Crystal record: RbCa2AsSe (I-4m2)

RbCa2AsSe was built from RbCd2AsSe (I-4m2; itself a randomly generated crystal) by replacing Cd by Ca.

Method
Our DFT code relaxed the cell in r2SCAN, with our DFT code's soft PAW datasets, plane waves to 500 eV, Gaussian smearing of 0.02 eV. That geometry also served for the hybrid r2SCAN0 (our DFT code). A copy was also relaxed with PBE (our DFT code).

Computing times, on virtual CPUs of a shared Intel Xeon (Granite Rapids) server
Method | k-points | One run
r2SCAN (our DFT code) | 6×6×6 | 34 s on 1 CPU
r2SCAN (VASP) | 6×6×6 | not given
PBE (our DFT code) | 6×6×6 | 22 s on 1 CPU
r2SCAN+D3(BJ) (VASP) | 6×6×6 | not given
r2SCAN0 (our DFT code) | 3×3×3 | 1.8 min on 2 CPUs
One run is the wall time to compute the 5-atom cell from scratch, at fixed geometry with those k-points, plus any analysis of its bands, orbitals and charges, which differs between methods.

The r2SCAN0 k-mesh misses a band edge, which was reached by a step of 0.31 eV along the r2SCAN bands.

Properties
Band gap (eV): r2SCAN gives 0.67, r2SCAN0 gives 1.80, PBE gives 0.33
Formation energy (eV/atom): r2SCAN gives −1.245, PBE gives −1.050
Volume per atom (Å³): r2SCAN gives 40.60, PBE gives 41.14
Harmonic-mean electron mass (m_e): r2SCAN gives 0.305, PBE gives 0.262
Harmonic-mean hole mass (m_e): r2SCAN gives 1.37, PBE gives 1.34
Highest TO phonon at Γ (cm⁻¹): PBE gives 236

In r2SCAN the gap is indirect; the valence edge is mainly As p; the conduction edge is mainly Ca d, As s and Ca s.

Stability
At 0 K, PBE finds almost no stiffness against one strain.

Structure
The crystal is tetragonal (I-4m2). Its primitive cell in extended XYZ format, in Å:
5
Lattice="0 -4.9742 0 -4.9742 0 0 2.4871 -2.4871 -8.2047" pbc="T T T"
As -2.487 -2.487 0
Se 0 -2.487 -4.102
Rb -2.487 -4.974 -4.102
Ca 0 -2.487 -1.351
Ca 0 -2.487 -6.854

Rb has 4 Se at 3.52 Å; Ca has 2 As at 2.83 and 1 Se at 2.75 Å.